Relaxed structures: I4/mmm Sr2ZnN2(001) on Pm-3m SrTiO3(100)

1 cell of Sr2ZnN2(001) on 1 of SrTiO3(100), with [100] along [010]; the film is strained by +1.6% and +1.6% in the plane and −0.5% along its normal. The learned potential PET-MAD placed the film on the substrate, for up to three pairs of terminations. DFT then relaxed up to 6 Å on each side of the interface, with the rest of the substrate held and the rest of the film rigid, and the same atoms of each slab alone.

The interface (8 N, 15 O, 13 Sr, 5 Ti and 4 Zn atoms), relaxed in r2SCAN+rVV10:
45
Lattice="3.902 0 0 0 3.902 0 0 0 56" pbc="T T F"
O 1.948 1.948 6.741
Sr 0.004 0.002 6.95
Ti 1.952 1.952 8.642
O 3.901 1.949 8.687
O 1.95 3.9 8.686
Sr 0.002 0.001 10.695
O 1.95 1.949 10.653
O 1.951 0 12.588
O 0 1.951 12.588
Ti 1.951 1.951 12.588
Sr 0 0 14.539
O 1.951 1.951 14.539
O 1.951 0 16.49
O 0 1.951 16.49
Ti 1.951 1.951 16.49
Sr 0 0 18.441
O 1.951 1.951 18.441
O 0.005 1.95 20.388
Ti 1.946 1.954 20.395
O 1.956 3.901 20.388
Sr 3.899 0.002 22.286
O 1.958 1.951 22.338
O 1.958 0 24.27
O 0.007 1.951 24.27
Ti 1.953 1.952 24.335
Sr 0.007 0.001 25.976
N 1.957 1.952 26.362
Zn 2.003 1.954 28.161
N 2.039 1.956 29.969
Sr 0.081 0.005 30.143
Sr 2.038 1.956 32.469
N 0.087 0.005 32.657
Zn 0.087 0.005 34.483
N 0.087 0.005 36.31
Sr 2.038 1.956 36.498
Sr 0.087 0.005 38.829
N 2.038 1.956 39.017
Zn 2.038 1.956 40.844
N 2.038 1.956 42.671
Sr 0.087 0.005 42.859
Sr 2.034 1.956 45.183
N 0.087 0.005 45.359
Zn 0.09 0.006 47.184
N 0.091 0.005 49.004
Sr 2.044 1.958 49.271

The strained slab of I4/mmm Sr2ZnN2(001) alone (8 N, 8 Sr and 4 Zn atoms), relaxed in r2SCAN+rVV10:
20
Lattice="3.902 0 0 0 3.902 0 0 0 38.4" pbc="T T F"
Sr 0.123 0 7.637
N 2.068 1.948 7.848
Zn 2.075 1.953 9.672
N 2.079 1.957 11.493
Sr 0.127 0.004 11.685
Sr 2.079 1.957 14.003
N 0.128 0.006 14.191
Zn 0.128 0.006 16.017
N 0.128 0.006 17.844
Sr 2.079 1.957 18.032
Sr 0.128 0.006 20.364
N 2.079 1.957 20.552
Zn 2.079 1.957 22.378
N 2.079 1.957 24.205
Sr 0.128 0.006 24.393
Sr 2.075 1.956 26.717
N 0.128 0.006 26.894
Zn 0.131 0.007 28.718
N 0.132 0.006 30.538
Sr 2.085 1.959 30.805
